Relaxed structures: P63/mmc Ti2AlN(0001) on Fm-3m Li3Sb(110)

15 cells of Ti2AlN(0001) on 4 of Li3Sb(110), with [11-20] along [1-10]; the film is strained by +3.4% and +1.3% in the plane and −1.1% along its normal. The learned potential PET-MAD placed the film on the substrate, for up to three pairs of terminations. DFT then relaxed up to 6 Å on each side of the interface, with the rest of the substrate held and the rest of the film rigid, and the same atoms of each slab alone.

The interface (30 Al, 120 Li, 30 N, 40 Sb and 60 Ti atoms), relaxed in r2SCAN+rVV10:
280
Lattice="-9.2287 0 0 -4.6144 -13.0514 0 0 0 48" pbc="T T F"
Li -9.223 -11.644 6.836
Li -4.608 -11.644 6.836
Li -9.222 -7.932 6.843
Li -4.608 -7.932 6.843
Li -9.223 -5.118 6.836
Li -4.608 -5.118 6.836
Li -9.222 -1.406 6.843
Li -4.608 -1.406 6.843
Sb -11.531 -13.047 6.896
Sb -6.916 -13.047 6.896
Sb -11.531 -6.521 6.896
Sb -6.916 -6.521 6.896
Li -11.529 -9.791 7.166
Li -6.914 -9.791 7.166
Li -6.914 -3.265 7.166
Li -2.3 -3.265 7.166
Sb -9.227 -9.786 9.07
Sb -4.613 -9.786 9.07
Sb -9.227 -3.261 9.07
Sb -4.613 -3.261 9.07
Li -11.535 -11.479 9.197
Li -6.92 -11.479 9.197
Li -11.535 -8.096 9.195
Li -6.921 -8.096 9.195
Li -9.232 -6.526 9.178
Li -4.617 -6.526 9.178
Li -6.92 -4.953 9.197
Li -2.306 -4.953 9.197
Li -6.921 -1.57 9.195
Li -2.307 -1.57 9.195
Li -4.617 0 9.178
Li -0.003 0 9.178
Li -9.229 -11.42 11.462
Li -4.614 -11.42 11.462
Li -11.536 -9.789 11.462
Li -6.921 -9.789 11.462
Li -9.229 -8.157 11.462
Li -4.614 -8.157 11.462
Sb -6.922 -6.526 11.462
Sb -2.307 -6.526 11.462
Li -9.229 -4.894 11.462
Li -4.614 -4.894 11.462
Li -6.921 -3.263 11.462
Li -2.307 -3.263 11.462
Li -9.229 -1.631 11.462
Li -4.614 -1.631 11.462
Sb -6.921 0 11.462
Sb -2.307 0 11.462
Li -11.536 -11.42 13.769
Li -6.922 -11.42 13.769
Sb -9.229 -9.789 13.769
Sb -4.614 -9.789 13.769
Li -11.536 -8.157 13.769
Li -6.921 -8.157 13.769
Li -9.229 -6.526 13.769
Li -4.614 -6.526 13.769
Li -6.921 -4.894 13.769
Li -2.307 -4.894 13.769
Sb -9.229 -3.263 13.769
Sb -4.614 -3.263 13.769
Li -6.921 -1.631 13.769
Li -2.307 -1.631 13.769
Li -4.614 0 13.769
Li 0 0 13.769
Li -9.229 -11.42 16.076
Li -4.614 -11.42 16.076
Li -11.536 -9.789 16.076
Li -6.921 -9.789 16.076
Li -9.229 -8.157 16.076
Li -4.614 -8.157 16.076
Sb -6.922 -6.526 16.076
Sb -2.307 -6.526 16.076
Li -9.229 -4.894 16.076
Li -4.614 -4.894 16.076
Li -6.921 -3.263 16.076
Li -2.307 -3.263 16.076
Li -9.229 -1.631 16.076
Li -4.614 -1.631 16.076
Sb -6.921 0 16.076
Sb -2.307 0 16.076
Li -11.536 -11.42 18.383
Li -6.922 -11.42 18.383
Sb -9.229 -9.789 18.383
Sb -4.614 -9.789 18.383
Li -11.536 -8.157 18.383
Li -6.921 -8.157 18.383
Li -9.229 -6.526 18.383
Li -4.614 -6.526 18.383
Li -6.921 -4.894 18.383
Li -2.307 -4.894 18.383
Sb -9.229 -3.263 18.383
Sb -4.614 -3.263 18.383
Li -6.921 -1.631 18.383
Li -2.307 -1.631 18.383
Li -4.614 0 18.383
Li 0 0 18.383
Li -9.229 -11.42 20.69
Li -4.614 -11.42 20.69
Li -11.536 -9.789 20.69
Li -6.921 -9.789 20.69
Li -9.229 -8.157 20.69
Li -4.614 -8.157 20.69
Sb -6.922 -6.526 20.69
Sb -2.307 -6.526 20.69
Li -9.229 -4.894 20.69
Li -4.614 -4.894 20.69
Li -6.921 -3.263 20.69
Li -2.307 -3.263 20.69
Li -9.229 -1.631 20.69
Li -4.614 -1.631 20.69
Sb -6.921 0 20.69
Sb -2.307 0 20.69
Li -11.536 -11.42 22.997
Li -6.922 -11.42 22.997
Sb -9.229 -9.789 22.997
Sb -4.614 -9.789 22.997
Li -11.536 -8.157 22.997
Li -6.921 -8.157 22.997
Li -9.229 -6.526 22.997
Li -4.614 -6.526 22.997
Li -6.921 -4.894 22.997
Li -2.307 -4.894 22.997
Sb -9.229 -3.263 22.997
Sb -4.614 -3.263 22.997
Li -6.921 -1.631 22.997
Li -2.307 -1.631 22.997
Li -4.614 0 22.997
Li 0 0 22.997
Li -11.569 -9.775 25.056
Sb -2.328 -0.058 25.134
Li -4.54 -4.875 25.245
Li -2.23 -3.09 25.218
Sb -11.484 -12.927 25.318
Li -4.623 -11.487 25.292
Li -9.135 -11.421 25.264
Li -9.111 -8.236 25.264
Sb -6.92 -6.477 25.279
Li -6.853 -3.376 25.282
Li -4.662 -1.604 25.3
Li -9.171 -1.524 25.296
Li -4.647 -8.138 25.359
Sb -11.502 -6.604 25.37
Li -9.271 -4.913 25.363
Li -6.821 -9.927 25.493
Li -2.747 -1.554 27.497
Li -13.31 -12.975 27.608
Li -9.475 -12.903 27.584
Li -6.677 -12.015 27.578
Li -11.34 -10.868 27.643
Li -6.689 -7.896 27.611
Li -4.619 -5.963 27.601
Li -7.48 -4.983 27.629
Li -2.068 -4.849 27.647
Li -6.84 -1.62 27.579
Sb -8.611 -10.074 27.718
Sb -4.76 -10.067 27.743
Li -11.996 -8.073 27.716
Li -9.495 -7.154 27.682
Sb -4.839 -3.297 27.672
Sb -9.429 -2.706 27.761
Ti -6.577 -9.367 30.017
Ti -4.983 -1.546 30.04
Ti -11.173 -12.044 30.148
Ti -8.115 -12.016 30.06
Ti -4.992 -11.975 30.079
Ti -3.441 -9.377 30.124
Ti -9.72 -9.343 30.078
Ti -9.589 -4.224 30.074
Ti -6.489 -4.16 30.076
Ti -3.471 -4.185 30.09
Ti -8.071 -1.522 30.115
Ti -1.887 -1.513 30.081
Ti -5.025 -6.785 30.17
Ti -11.18 -6.744 30.161
Ti -8.056 -6.741 30.154
N -6.564 -11.111 31.137
N -1.912 -3.289 31.142
N -12.707 -11.116 31.2
N -9.632 -11.112 31.165
N -8.113 -8.517 31.167
N -5.02 -8.525 31.187
N -9.618 -5.91 31.234
N -6.534 -5.885 31.23
N -3.48 -5.89 31.236
N -8.064 -3.295 31.161
N -4.987 -3.282 31.192
N -6.53 -0.699 31.215
N -3.456 -0.686 31.178
N -0.388 -0.676 31.185
N -11.181 -8.49 31.26
Ti -9.607 -12.866 32.339
Ti -6.546 -12.848 32.317
Ti -8.096 -10.247 32.31
Ti -5.032 -10.247 32.331
Ti -6.557 -7.661 32.35
Ti -9.618 -2.424 32.33
Ti -6.534 -2.424 32.337
Ti -3.457 -2.41 32.326
Ti -12.716 -12.858 32.352
Ti -11.164 -10.26 32.354
Ti -9.62 -7.643 32.359
Ti -3.484 -7.641 32.368
Ti -8.079 -5.013 32.354
Ti -5.003 -5.018 32.367
Ti -1.923 -5.01 32.352
Al -11.159 -12.005 34.557
Al -8.083 -12.005 34.557
Al -5.007 -12.005 34.557
Al -9.621 -9.395 34.557
Al -6.545 -9.395 34.557
Al -3.469 -9.395 34.557
Al -11.159 -6.785 34.557
Al -8.083 -6.785 34.557
Al -5.007 -6.785 34.557
Al -9.621 -4.174 34.557
Al -6.545 -4.174 34.557
Al -3.469 -4.174 34.557
Al -8.083 -1.564 34.557
Al -5.007 -1.564 34.557
Al -1.931 -1.564 34.557
Ti -12.696 -12.868 36.743
Ti -9.62 -12.868 36.743
Ti -6.544 -12.868 36.743
Ti -11.158 -10.258 36.743
Ti -8.082 -10.258 36.743
Ti -5.006 -10.258 36.743
Ti -9.62 -7.648 36.743
Ti -6.544 -7.648 36.743
Ti -3.467 -7.648 36.743
Ti -8.082 -5.038 36.743
Ti -5.006 -5.038 36.743
Ti -1.929 -5.038 36.743
Ti -9.62 -2.427 36.743
Ti -6.544 -2.427 36.743
Ti -3.468 -2.427 36.743
N -12.695 -11.125 37.87
N -9.619 -11.125 37.87
N -6.542 -11.125 37.87
N -11.157 -8.515 37.87
N -8.081 -8.515 37.87
N -5.004 -8.515 37.87
N -9.619 -5.905 37.87
N -6.542 -5.905 37.87
N -3.466 -5.905 37.87
N -8.081 -3.295 37.87
N -5.004 -3.295 37.87
N -1.928 -3.295 37.87
N -6.542 -0.684 37.87
N -3.466 -0.684 37.87
N -0.39 -0.684 37.87
Ti -11.155 -11.995 39.02
Ti -8.079 -11.995 39.02
Ti -5.003 -11.995 39.02
Ti -9.617 -9.385 39.02
Ti -6.541 -9.385 39.02
Ti -3.465 -9.385 39.02
Ti -11.155 -6.775 39.02
Ti -8.079 -6.775 39.02
Ti -5.003 -6.775 39.02
Ti -9.617 -4.165 39.02
Ti -6.541 -4.165 39.02
Ti -3.465 -4.165 39.02
Ti -8.079 -1.554 39.02
Ti -5.003 -1.554 39.02
Ti -1.926 -1.554 39.02
Al -12.685 -12.847 41.23
Al -9.609 -12.847 41.23
Al -6.532 -12.847 41.23
Al -11.147 -10.237 41.23
Al -8.07 -10.237 41.23
Al -4.994 -10.237 41.23
Al -9.609 -7.627 41.23
Al -6.532 -7.627 41.23
Al -3.456 -7.627 41.23
Al -8.07 -5.017 41.23
Al -4.994 -5.017 41.23
Al -1.918 -5.017 41.23
Al -9.609 -2.406 41.23
Al -6.532 -2.406 41.23
Al -3.456 -2.406 41.23

The strained slab of P63/mmc Ti2AlN(0001) alone (30 Al, 30 N and 60 Ti atoms), relaxed in r2SCAN+rVV10:
120
Lattice="-9.2287 0 0 -4.6144 -13.0514 0 0 0 25.6" pbc="T T F"
Ti -11.176 -11.98 7.219
Ti -8.1 -11.98 7.219
Ti -5.024 -11.98 7.219
Ti -9.638 -9.37 7.219
Ti -6.562 -9.37 7.219
Ti -3.486 -9.37 7.219
Ti -11.176 -6.76 7.219
Ti -8.1 -6.759 7.219
Ti -5.024 -6.759 7.219
Ti -9.638 -4.149 7.219
Ti -6.562 -4.149 7.219
Ti -3.486 -4.149 7.219
Ti -8.1 -1.539 7.219
Ti -5.024 -1.539 7.219
Ti -1.948 -1.539 7.219
N -12.714 -11.11 8.316
N -9.638 -11.11 8.316
N -6.562 -11.11 8.316
N -11.176 -8.499 8.316
N -8.1 -8.499 8.316
N -5.024 -8.499 8.316
N -9.638 -5.889 8.316
N -6.562 -5.889 8.316
N -3.486 -5.889 8.316
N -8.1 -3.279 8.316
N -5.024 -3.279 8.316
N -1.947 -3.279 8.316
N -6.562 -0.668 8.316
N -3.486 -0.668 8.316
N -0.409 -0.668 8.316
Ti -12.715 -12.848 9.46
Ti -9.639 -12.848 9.46
Ti -6.563 -12.848 9.46
Ti -11.177 -10.238 9.46
Ti -8.101 -10.238 9.46
Ti -5.025 -10.238 9.46
Ti -9.639 -7.627 9.46
Ti -6.563 -7.627 9.46
Ti -3.487 -7.627 9.46
Ti -8.101 -5.017 9.46
Ti -5.025 -5.017 9.46
Ti -1.949 -5.017 9.46
Ti -9.639 -2.407 9.46
Ti -6.563 -2.407 9.46
Ti -3.487 -2.407 9.46
Al -11.176 -11.993 11.681
Al -8.099 -11.993 11.681
Al -5.023 -11.993 11.681
Al -9.637 -9.382 11.681
Al -6.561 -9.382 11.681
Al -3.485 -9.382 11.681
Al -11.175 -6.772 11.681
Al -8.099 -6.772 11.681
Al -5.023 -6.772 11.681
Al -9.637 -4.162 11.681
Al -6.561 -4.162 11.681
Al -3.485 -4.162 11.681
Al -8.099 -1.551 11.681
Al -5.023 -1.551 11.681
Al -1.947 -1.551 11.681
Ti -12.712 -12.856 13.868
Ti -9.636 -12.856 13.868
Ti -6.56 -12.856 13.868
Ti -11.174 -10.246 13.868
Ti -8.098 -10.246 13.868
Ti -5.022 -10.246 13.868
Ti -9.636 -7.635 13.868
Ti -6.56 -7.635 13.868
Ti -3.484 -7.635 13.868
Ti -8.098 -5.025 13.868
Ti -5.022 -5.025 13.868
Ti -1.946 -5.025 13.868
Ti -9.636 -2.415 13.868
Ti -6.56 -2.415 13.868
Ti -3.484 -2.415 13.868
N -12.711 -11.113 14.995
N -9.635 -11.113 14.995
N -6.559 -11.113 14.995
N -11.173 -8.503 14.995
N -8.097 -8.503 14.995
N -5.021 -8.503 14.995
N -9.635 -5.893 14.995
N -6.559 -5.893 14.995
N -3.482 -5.893 14.995
N -8.097 -3.282 14.995
N -5.021 -3.282 14.995
N -1.944 -3.282 14.995
N -6.559 -0.672 14.995
N -3.482 -0.672 14.995
N -0.406 -0.672 14.995
Ti -11.171 -11.983 16.145
Ti -8.095 -11.983 16.145
Ti -5.019 -11.983 16.145
Ti -9.633 -9.373 16.145
Ti -6.557 -9.373 16.145
Ti -3.481 -9.373 16.145
Ti -11.171 -6.763 16.145
Ti -8.095 -6.763 16.145
Ti -5.019 -6.763 16.145
Ti -9.633 -4.152 16.145
Ti -6.557 -4.152 16.145
Ti -3.481 -4.152 16.145
Ti -8.095 -1.542 16.145
Ti -5.019 -1.542 16.145
Ti -1.943 -1.542 16.145
Al -12.701 -12.835 18.355
Al -9.625 -12.835 18.355
Al -6.549 -12.835 18.355
Al -11.163 -10.225 18.355
Al -8.087 -10.225 18.355
Al -5.011 -10.225 18.355
Al -9.625 -7.614 18.355
Al -6.549 -7.614 18.355
Al -3.472 -7.614 18.355
Al -8.087 -5.004 18.355
Al -5.011 -5.004 18.355
Al -1.934 -5.004 18.355
Al -9.625 -2.394 18.355
Al -6.549 -2.394 18.355
Al -3.472 -2.394 18.355

The interface (30 Al, 120 Li, 30 N, 40 Sb and 60 Ti atoms), relaxed in r2SCAN+rVV10:
280
Lattice="-9.2287 0 0 -4.6144 -13.0514 0 0 0 48" pbc="T T F"
Sb -11.531 -13.047 6.923
Sb -6.916 -13.047 6.923
Li -9.223 -11.644 6.863
Li -4.608 -11.644 6.863
Li -9.222 -7.932 6.87
Li -4.608 -7.932 6.87
Sb -11.531 -6.521 6.923
Sb -6.916 -6.521 6.923
Li -9.223 -5.118 6.863
Li -4.608 -5.118 6.863
Li -9.222 -1.406 6.87
Li -4.608 -1.406 6.87
Li -11.529 -9.791 7.192
Li -6.914 -9.791 7.192
Li -6.914 -3.265 7.192
Li -2.3 -3.265 7.192
Sb -9.227 -9.786 9.096
Sb -4.613 -9.786 9.096
Sb -9.227 -3.261 9.096
Sb -4.613 -3.261 9.096
Li -11.535 -11.479 9.223
Li -6.92 -11.479 9.223
Li -11.535 -8.096 9.222
Li -6.921 -8.096 9.222
Li -9.232 -6.526 9.205
Li -4.617 -6.526 9.205
Li -6.92 -4.953 9.223
Li -2.306 -4.953 9.223
Li -6.921 -1.57 9.222
Li -2.307 -1.57 9.222
Li -4.617 0 9.205
Li -0.003 0 9.205
Li -9.229 -11.42 11.488
Li -4.614 -11.42 11.488
Li -11.536 -9.789 11.488
Li -6.921 -9.789 11.488
Li -9.229 -8.157 11.488
Li -4.614 -8.157 11.488
Sb -6.922 -6.526 11.488
Sb -2.307 -6.526 11.488
Li -9.229 -4.894 11.488
Li -4.614 -4.894 11.488
Li -6.921 -3.263 11.488
Li -2.307 -3.263 11.488
Li -9.229 -1.631 11.488
Li -4.614 -1.631 11.488
Sb -6.921 0 11.488
Sb -2.307 0 11.488
Li -11.536 -11.42 13.796
Li -6.922 -11.42 13.796
Sb -9.229 -9.789 13.796
Sb -4.614 -9.789 13.796
Li -11.536 -8.157 13.796
Li -6.921 -8.157 13.796
Li -9.229 -6.526 13.796
Li -4.614 -6.526 13.796
Li -6.921 -4.894 13.796
Li -2.307 -4.894 13.796
Sb -9.229 -3.263 13.796
Sb -4.614 -3.263 13.796
Li -6.921 -1.631 13.796
Li -2.307 -1.631 13.796
Li -4.614 0 13.796
Li 0 0 13.796
Li -9.229 -11.42 16.103
Li -4.614 -11.42 16.103
Li -11.536 -9.789 16.103
Li -6.921 -9.789 16.103
Li -9.229 -8.157 16.103
Li -4.614 -8.157 16.103
Sb -6.922 -6.526 16.103
Sb -2.307 -6.526 16.103
Li -9.229 -4.894 16.103
Li -4.614 -4.894 16.103
Li -6.921 -3.263 16.103
Li -2.307 -3.263 16.103
Li -9.229 -1.631 16.103
Li -4.614 -1.631 16.103
Sb -6.921 0 16.103
Sb -2.307 0 16.103
Li -11.536 -11.42 18.41
Li -6.922 -11.42 18.41
Sb -9.229 -9.789 18.41
Sb -4.614 -9.789 18.41
Li -11.536 -8.157 18.41
Li -6.921 -8.157 18.41
Li -9.229 -6.526 18.41
Li -4.614 -6.526 18.41
Li -6.921 -4.894 18.41
Li -2.307 -4.894 18.41
Sb -9.229 -3.263 18.41
Sb -4.614 -3.263 18.41
Li -6.921 -1.631 18.41
Li -2.307 -1.631 18.41
Li -4.614 0 18.41
Li 0 0 18.41
Li -9.229 -11.42 20.717
Li -4.614 -11.42 20.717
Li -11.536 -9.789 20.717
Li -6.921 -9.789 20.717
Li -9.229 -8.157 20.717
Li -4.614 -8.157 20.717
Sb -6.922 -6.526 20.717
Sb -2.307 -6.526 20.717
Li -9.229 -4.894 20.717
Li -4.614 -4.894 20.717
Li -6.921 -3.263 20.717
Li -2.307 -3.263 20.717
Li -9.229 -1.631 20.717
Li -4.614 -1.631 20.717
Sb -6.921 0 20.717
Sb -2.307 0 20.717
Li -11.536 -11.42 23.024
Li -6.922 -11.42 23.024
Sb -9.229 -9.789 23.024
Sb -4.614 -9.789 23.024
Li -11.536 -8.157 23.024
Li -6.921 -8.157 23.024
Li -9.229 -6.526 23.024
Li -4.614 -6.526 23.024
Li -6.921 -4.894 23.024
Li -2.307 -4.894 23.024
Sb -9.229 -3.263 23.024
Sb -4.614 -3.263 23.024
Li -6.921 -1.631 23.024
Li -2.307 -1.631 23.024
Li -4.614 0 23.024
Li 0 0 23.024
Li -4.63 -11.467 25.228
Li -9.248 -4.902 25.243
Li -4.63 -1.57 25.232
Li -11.676 -9.75 25.32
Li -6.822 -9.761 25.296
Li -9.247 -8.182 25.25
Li -4.636 -8.074 25.292
Sb -11.516 -6.546 25.29
Sb -6.982 -6.545 25.298
Li -4.636 -5.021 25.282
Li -6.843 -3.277 25.296
Li -2.431 -3.292 25.309
Sb -11.549 -13.037 25.353
Sb -6.95 -13.03 25.356
Li -9.254 -11.413 25.354
Li -9.255 -1.597 25.398
Sb -4.662 -9.809 27.446
Li -9.257 -6.507 27.419
Sb -4.657 -3.298 27.354
Li -6.919 -4.912 27.641
Li -2.407 -4.941 27.639
Sb -9.285 -3.433 27.627
Li -4.691 -12.585 27.707
Li -11.388 -11.463 27.667
Li -7.181 -11.433 27.659
Li -6.865 -8.07 27.655
Li -11.698 -8.04 27.657
Li -7.169 -1.672 27.683
Li -2.171 -1.67 27.689
Li -4.678 -0.463 27.674
Sb -9.293 -9.597 27.773
Li -4.686 -6.439 27.831
Al -4.689 -8.767 29.991
Al -6.451 -6.315 30.024
Al -2.928 -6.316 30.027
Al -4.681 -3.526 30.029
Al -7.863 -3.609 30.106
Al -1.508 -3.622 30.108
Al -9.297 -0.862 30.096
Al -6.205 -0.794 30.106
Al -3.178 -0.792 30.112
Al -12.411 -11.452 30.187
Al -9.296 -11.458 30.178
Al -6.203 -11.461 30.191
Al -10.761 -8.864 30.204
Al -7.844 -8.865 30.197
Al -9.307 -6.192 30.23
Ti -12.386 -9.646 32.249
Ti -6.22 -9.646 32.248
Ti -4.688 -7.025 32.23
Ti -6.237 -4.435 32.202
Ti -3.137 -4.436 32.203
Ti -4.69 -12.249 32.35
Ti -9.302 -9.667 32.337
Ti -10.826 -7.055 32.343
Ti -7.784 -7.055 32.342
Ti -9.303 -4.432 32.296
Ti -7.77 -1.804 32.255
Ti -4.69 -1.798 32.27
Ti -1.612 -1.804 32.253
Ti -10.857 -12.256 32.362
Ti -7.752 -12.256 32.365
N -4.69 -10.504 33.448
N -6.22 -7.91 33.428
N -3.161 -7.91 33.431
N -10.848 -5.297 33.438
N -7.76 -5.297 33.437
N -4.69 -5.293 33.386
N -9.306 -2.685 33.419
N -6.23 -2.698 33.399
N -3.153 -2.699 33.399
N -10.857 -10.511 33.469
N -7.754 -10.511 33.472
N -9.305 -7.923 33.477
N -7.766 -0.087 33.468
N -4.692 -0.087 33.471
N -1.615 -0.087 33.47
Ti -4.692 -3.571 34.544
Ti -12.385 -11.386 34.607
Ti -9.307 -11.399 34.617
Ti -6.229 -11.387 34.607
Ti -10.856 -8.781 34.602
Ti -7.757 -8.782 34.602
Ti -4.692 -8.771 34.568
Ti -9.307 -6.164 34.603
Ti -6.218 -6.16 34.564
Ti -3.167 -6.16 34.566
Ti -7.76 -3.558 34.569
Ti -1.624 -3.557 34.569
Ti -9.306 -0.962 34.595
Ti -6.231 -0.971 34.59
Ti -3.154 -0.972 34.591
Al -10.841 -12.242 36.789
Al -7.765 -12.242 36.789
Al -4.688 -12.242 36.789
Al -12.379 -9.632 36.789
Al -9.303 -9.632 36.789
Al -6.226 -9.632 36.789
Al -10.841 -7.021 36.789
Al -7.765 -7.021 36.789
Al -4.688 -7.021 36.789
Al -9.303 -4.411 36.789
Al -6.226 -4.411 36.789
Al -3.15 -4.411 36.789
Al -7.765 -1.801 36.789
Al -4.688 -1.801 36.789
Al -1.612 -1.801 36.789
Ti -12.382 -11.379 39.003
Ti -9.306 -11.379 39.003
Ti -6.23 -11.379 39.003
Ti -10.844 -8.769 39.003
Ti -7.768 -8.769 39.003
Ti -4.692 -8.769 39.003
Ti -9.306 -6.158 39.003
Ti -6.23 -6.158 39.003
Ti -3.154 -6.158 39.003
Ti -7.768 -3.548 39.003
Ti -4.692 -3.548 39.003
Ti -1.616 -3.548 39.003
Ti -9.306 -0.938 39.003
Ti -6.23 -0.938 39.003
Ti -3.154 -0.938 39.003
N -10.845 -10.509 40.114
N -7.769 -10.509 40.114
N -4.692 -10.509 40.114
N -9.307 -7.899 40.114
N -6.23 -7.899 40.114
N -3.154 -7.899 40.114
N -10.845 -5.289 40.114
N -7.769 -5.289 40.114
N -4.692 -5.289 40.114
N -9.307 -2.679 40.114
N -6.23 -2.679 40.114
N -3.154 -2.679 40.114
N -7.769 -0.068 40.114
N -4.692 -0.068 40.114
N -1.616 -0.068 40.114
Ti -10.845 -12.254 41.231
Ti -7.769 -12.254 41.231
Ti -4.693 -12.254 41.231
Ti -12.383 -9.644 41.231
Ti -9.307 -9.644 41.231
Ti -6.231 -9.644 41.231
Ti -10.845 -7.033 41.231
Ti -7.769 -7.033 41.231
Ti -4.693 -7.033 41.231
Ti -9.307 -4.423 41.231
Ti -6.231 -4.423 41.231
Ti -3.154 -4.423 41.231
Ti -7.769 -1.813 41.231
Ti -4.693 -1.813 41.231
Ti -1.616 -1.813 41.231

The strained slab of P63/mmc Ti2AlN(0001) alone (30 Al, 30 N and 60 Ti atoms), relaxed in r2SCAN+rVV10:
120
Lattice="-9.2287 0 0 -4.6144 -13.0514 0 0 0 25.6" pbc="T T F"
Al -12.385 -11.412 7.233
Al -9.308 -11.412 7.233
Al -6.232 -11.412 7.233
Al -10.846 -8.802 7.233
Al -7.77 -8.802 7.233
Al -4.694 -8.802 7.233
Al -9.308 -6.192 7.233
Al -6.232 -6.192 7.233
Al -3.156 -6.192 7.233
Al -7.771 -3.582 7.233
Al -4.694 -3.581 7.233
Al -1.617 -3.582 7.233
Al -9.308 -0.971 7.233
Al -6.231 -0.971 7.233
Al -3.156 -0.971 7.233
Ti -10.85 -12.274 9.422
Ti -7.774 -12.274 9.422
Ti -4.697 -12.274 9.422
Ti -12.388 -9.664 9.422
Ti -9.312 -9.664 9.422
Ti -6.235 -9.664 9.422
Ti -10.85 -7.054 9.422
Ti -7.774 -7.054 9.422
Ti -4.697 -7.054 9.422
Ti -9.312 -4.443 9.422
Ti -6.236 -4.443 9.422
Ti -3.159 -4.443 9.422
Ti -7.774 -1.833 9.422
Ti -4.697 -1.833 9.423
Ti -1.621 -1.833 9.422
N -10.851 -10.531 10.582
N -7.774 -10.531 10.582
N -4.698 -10.531 10.582
N -9.313 -7.921 10.582
N -6.236 -7.921 10.582
N -3.16 -7.921 10.582
N -10.851 -5.311 10.582
N -7.775 -5.311 10.582
N -4.698 -5.311 10.582
N -9.313 -2.7 10.582
N -6.236 -2.7 10.582
N -3.16 -2.7 10.582
N -7.775 -0.09 10.582
N -4.698 -0.09 10.582
N -1.622 -0.09 10.582
Ti -12.389 -11.399 11.716
Ti -9.313 -11.399 11.716
Ti -6.237 -11.399 11.716
Ti -10.851 -8.789 11.716
Ti -7.775 -8.789 11.716
Ti -4.699 -8.789 11.716
Ti -9.313 -6.178 11.716
Ti -6.237 -6.178 11.716
Ti -3.161 -6.178 11.716
Ti -7.775 -3.568 11.716
Ti -4.699 -3.568 11.716
Ti -1.623 -3.568 11.716
Ti -9.313 -0.958 11.716
Ti -6.237 -0.958 11.716
Ti -3.161 -0.958 11.716
Al -10.848 -12.256 13.917
Al -7.772 -12.256 13.917
Al -4.696 -12.256 13.917
Al -12.386 -9.646 13.917
Al -9.31 -9.646 13.917
Al -6.234 -9.646 13.917
Al -10.848 -7.035 13.917
Al -7.772 -7.035 13.917
Al -4.696 -7.035 13.917
Al -9.31 -4.425 13.917
Al -6.234 -4.425 13.917
Al -3.158 -4.425 13.917
Al -7.772 -1.815 13.917
Al -4.696 -1.815 13.917
Al -1.619 -1.815 13.917
Ti -12.39 -11.393 16.131
Ti -9.314 -11.393 16.131
Ti -6.237 -11.393 16.131
Ti -10.852 -8.783 16.131
Ti -7.776 -8.783 16.131
Ti -4.699 -8.783 16.131
Ti -9.314 -6.172 16.131
Ti -6.237 -6.172 16.131
Ti -3.161 -6.172 16.131
Ti -7.776 -3.562 16.131
Ti -4.699 -3.562 16.131
Ti -1.623 -3.562 16.131
Ti -9.314 -0.952 16.131
Ti -6.237 -0.952 16.131
Ti -3.161 -0.952 16.131
N -10.852 -10.523 17.241
N -7.776 -10.523 17.241
N -4.7 -10.523 17.241
N -9.314 -7.913 17.241
N -6.238 -7.913 17.241
N -3.162 -7.913 17.241
N -10.852 -5.303 17.241
N -7.776 -5.303 17.241
N -4.7 -5.303 17.241
N -9.314 -2.692 17.241
N -6.238 -2.692 17.241
N -3.162 -2.692 17.241
N -7.776 -0.082 17.241
N -4.7 -0.082 17.241
N -1.623 -0.082 17.241
Ti -10.852 -12.268 18.359
Ti -7.776 -12.268 18.359
Ti -4.7 -12.268 18.359
Ti -12.39 -9.657 18.359
Ti -9.314 -9.657 18.359
Ti -6.238 -9.657 18.359
Ti -10.852 -7.047 18.359
Ti -7.776 -7.047 18.359
Ti -4.7 -7.047 18.359
Ti -9.314 -4.437 18.359
Ti -6.238 -4.437 18.359
Ti -3.162 -4.437 18.359
Ti -7.776 -1.827 18.359
Ti -4.7 -1.827 18.359
Ti -1.624 -1.827 18.359
